Relaxed structures: P63/mmc Tm(10-10) on P42/mnm MoO2(101)

4 cells of Tm(10-10) on 3 of MoO2(101), with [0001] along [10-1]; the film is strained by +3.8% and +2.1% in the plane and −2.2% along its normal. The learned potential PET-MAD placed the film on the substrate, for up to three pairs of terminations. DFT then relaxed up to 6 Å on each side of the interface, with the rest of the substrate held and the rest of the film rigid, and the same atoms of each slab alone.

The interface (Mo30O60Tm32), relaxed in r2SCAN+rVV10:
122
Lattice="0 5.6079 0 -14.7359 0 0 0 0 35.84" pbc="T T F"
O -13.614 1.42 6.874
O -8.702 1.42 6.874
O -3.791 1.42 6.874
O -13.398 4.228 6.875
O -8.486 4.228 6.875
O -3.574 4.228 6.875
Mo -12.435 2.648 7.612
Mo -7.523 2.648 7.612
Mo -2.611 2.648 7.612
Mo -14.575 5.453 7.612
Mo -9.663 5.453 7.612
Mo -4.751 5.453 7.612
O -11.18 1.129 8.073
O -6.268 1.129 8.073
O -1.356 1.129 8.073
O -10.923 3.932 8.071
O -6.011 3.932 8.071
O -1.099 3.932 8.071
O -13.655 0.258 9.226
O -8.743 0.258 9.226
O -3.831 0.258 9.226
O -13.36 3.062 9.223
O -8.448 3.062 9.223
O -3.536 3.062 9.223
Mo -12.216 1.494 9.786
Mo -7.304 1.494 9.786
Mo -2.392 1.494 9.786
Mo -9.886 4.297 9.782
Mo -4.974 4.297 9.782
Mo -0.062 4.297 9.782
O -10.812 2.633 10.543
O -5.9 2.633 10.543
O -0.988 2.633 10.543
O -11.289 5.438 10.544
O -6.377 5.438 10.544
O -1.465 5.438 10.544
O -13.261 1.468 11.572
O -8.349 1.468 11.572
O -3.437 1.468 11.572
O -13.751 4.268 11.574
O -8.839 4.268 11.574
O -3.927 4.268 11.574
Mo -9.824 2.611 12.318
Mo -4.912 2.611 12.318
Mo 0 2.611 12.318
Mo -12.28 5.415 12.318
Mo -7.368 5.415 12.318
Mo -2.456 5.415 12.318
O -10.933 1.077 12.928
O -1.094 1.096 12.941
O -6.232 3.888 12.901
O -1.338 3.858 12.878
O -5.986 1.07 12.984
O -11.179 3.868 12.956
O -8.553 0.084 13.914
O -8.623 2.886 13.905
O -3.764 2.909 13.883
O -13.372 0.235 13.96
O -3.565 0.173 14.002
O -13.662 2.994 14.033
Mo -9.801 1.4 14.498
Mo -7.35 4.222 14.464
Mo -2.491 4.154 14.522
Mo -12.341 4.314 14.537
Mo -0.026 1.441 14.698
Mo -4.957 1.512 14.702
O -0.951 5.322 15.342
O -11.038 2.871 15.411
O -5.789 3.226 15.415
O -1.632 2.566 15.499
O -10.92 5.546 15.546
O -6.238 0.023 15.55
Mo -2.682 0.51 16.147
O -8.787 1.22 16.24
Mo -6.911 1.837 16.315
O -8.1 3.789 16.358
O -13.262 4.578 16.389
Mo -4.73 4.682 16.532
Mo -14.422 0.585 16.796
Mo -10.072 4.143 16.805
Mo -10.588 1.771 17.078
O -12.658 1.566 17.589
Tm -2.142 3.348 17.568
O -3.334 5.31 17.992
O -7.037 0.601 18.061
O -0.414 2.029 18.125
Tm -13.624 3.508 18.167
O -9.195 2.805 18.306
Tm -7.15 4.034 18.333
O -10.247 0.17 18.463
Tm -4.994 1.084 18.683
Tm -1.682 0.659 19.159
O -0.878 4.271 19.209
O -3.271 2.399 19.292
Tm -12.16 0.891 19.527
Tm -8.452 1.123 19.518
Tm -10.347 3.894 19.66
O -6.484 2.596 20.13
Tm -4.465 3.567 20.708
Tm -0.804 3.708 21.263
Tm -7.869 3.705 21.607
Tm -12.217 3.653 21.848
Tm -6.29 0.889 22.31
Tm -2.77 0.85 22.546
Tm -13.93 0.883 22.548
Tm -10.084 0.898 22.506
Tm -13.807 3.694 24.498
Tm -10.123 3.694 24.498
Tm -6.439 3.694 24.498
Tm -2.755 3.694 24.498
Tm -11.966 0.891 25.515
Tm -8.282 0.891 25.515
Tm -4.598 0.891 25.515
Tm -0.914 0.891 25.515
Tm -11.972 3.691 27.514
Tm -8.288 3.691 27.514
Tm -4.604 3.691 27.514
Tm -0.92 3.691 27.514
Tm -13.815 0.891 28.557
Tm -10.131 0.891 28.557
Tm -6.447 0.891 28.557
Tm -2.763 0.891 28.557

The strained slab of P63/mmc Tm(10-10) alone (Tm32), relaxed in r2SCAN+rVV10:
32
Lattice="0 5.6079 0 -14.7359 0 0 0 0 24" pbc="T T F"
Tm -14.396 4.111 7.141
Tm -10.712 4.111 7.141
Tm -7.028 4.111 7.141
Tm -3.344 4.111 7.141
Tm -12.554 1.307 8.16
Tm -8.87 1.307 8.16
Tm -5.186 1.307 8.16
Tm -1.502 1.307 8.16
Tm -12.553 4.111 10.018
Tm -8.869 4.111 10.018
Tm -5.185 4.111 10.018
Tm -1.501 4.111 10.018
Tm -14.396 1.307 11.038
Tm -10.712 1.307 11.038
Tm -7.028 1.307 11.038
Tm -3.344 1.307 11.038
Tm -14.393 4.112 13.102
Tm -10.709 4.112 13.102
Tm -7.025 4.112 13.102
Tm -3.341 4.112 13.102
Tm -12.552 1.31 14.119
Tm -8.868 1.31 14.119
Tm -5.184 1.31 14.119
Tm -1.5 1.31 14.119
Tm -12.558 4.109 16.118
Tm -8.874 4.109 16.118
Tm -5.19 4.109 16.118
Tm -1.506 4.109 16.118
Tm -14.401 1.309 17.161
Tm -10.717 1.309 17.161
Tm -7.033 1.309 17.161
Tm -3.349 1.309 17.161
